Relaxed structures: PdSe2

Hydrostatic pressure was applied to PdSe2. The atoms and the lattice relaxed at each pressure.

PdSe2 (Pa-3), relaxed in AM05 (VASP):
{"group": "Pa-3", "cell": {"a": 6.156}, "sites": [["Pd", "4a", 0, 0, 0], ["Se", "8c", 0.1142, 0.6142, 0.8858]]}

PdSe2 (Pa-3), at 2 GPa, relaxed in r2SCAN (VASP):
{"group": "Pa-3", "cell": {"a": 6.194}, "sites": [["Pd", "4a", 0, 0, 0], ["Se", "8c", 0.1111, 0.6111, 0.8889]]}

PdSe2 (Pa-3), at 2 GPa, relaxed in PBEsol (GPAW):
{"group": "Pa-3", "cell": {"a": 6.114}, "sites": [["Pd", "4a", 0, 0, 0], ["Se", "8c", 0.1162, 0.6162, 0.8838]]}

PdSe2 (Pa-3), at 2 GPa, relaxed in SG4 (VASP):
{"group": "Pa-3", "cell": {"a": 6.088}, "sites": [["Pd", "4a", 0, 0, 0], ["Se", "8c", 0.1176, 0.6176, 0.8824]]}

PdSe2 (Pa-3), at 2 GPa, relaxed in AM05 (VASP):
{"group": "Pa-3", "cell": {"a": 6.113}, "sites": [["Pd", "4a", 0, 0, 0], ["Se", "8c", 0.1155, 0.6155, 0.8845]]}

PdSe2 (Pa-3), at 4 GPa, relaxed in r2SCAN (VASP):
{"group": "Pa-3", "cell": {"a": 6.156}, "sites": [["Pd", "4a", 0, 0, 0], ["Se", "8c", 0.1118, 0.6118, 0.8882]]}

PdSe2 (Pa-3), at 4 GPa, relaxed in SG4 (VASP):
{"group": "Pa-3", "cell": {"a": 6.05}, "sites": [["Pd", "4a", 0, 0, 0], ["Se", "8c", 0.1196, 0.6196, 0.8804]]}

PdSe2 (Pa-3), at 4 GPa, relaxed in AM05 (VASP):
{"group": "Pa-3", "cell": {"a": 6.072}, "sites": [["Pd", "4a", 0, 0, 0], ["Se", "8c", 0.1172, 0.6172, 0.8828]]}

PdSe2 (Pa-3), at 6 GPa, relaxed in r2SCAN (VASP):
{"group": "Pa-3", "cell": {"a": 6.121}, "sites": [["Pd", "4a", 0, 0, 0], ["Se", "8c", 0.1124, 0.6124, 0.8876]]}

PdSe2 (Pa-3), at 6 GPa, relaxed in PBEsol (GPAW):
{"group": "Pa-3", "cell": {"a": 6.039}, "sites": [["Pd", "4a", 0, 0, 0], ["Se", "8c", 0.1198, 0.6198, 0.8802]]}

PdSe2 (Pa-3), at 6 GPa, relaxed in SG4 (VASP):
{"group": "Pa-3", "cell": {"a": 6.018}, "sites": [["Pd", "4a", 0, 0, 0], ["Se", "8c", 0.1206, 0.6206, 0.8794]]}

PdSe2 (Pa-3), at 6 GPa, relaxed in AM05 (VASP):
{"group": "Pa-3", "cell": {"a": 6.035}, "sites": [["Pd", "4a", 0, 0, 0], ["Se", "8c", 0.1191, 0.6191, 0.8809]]}
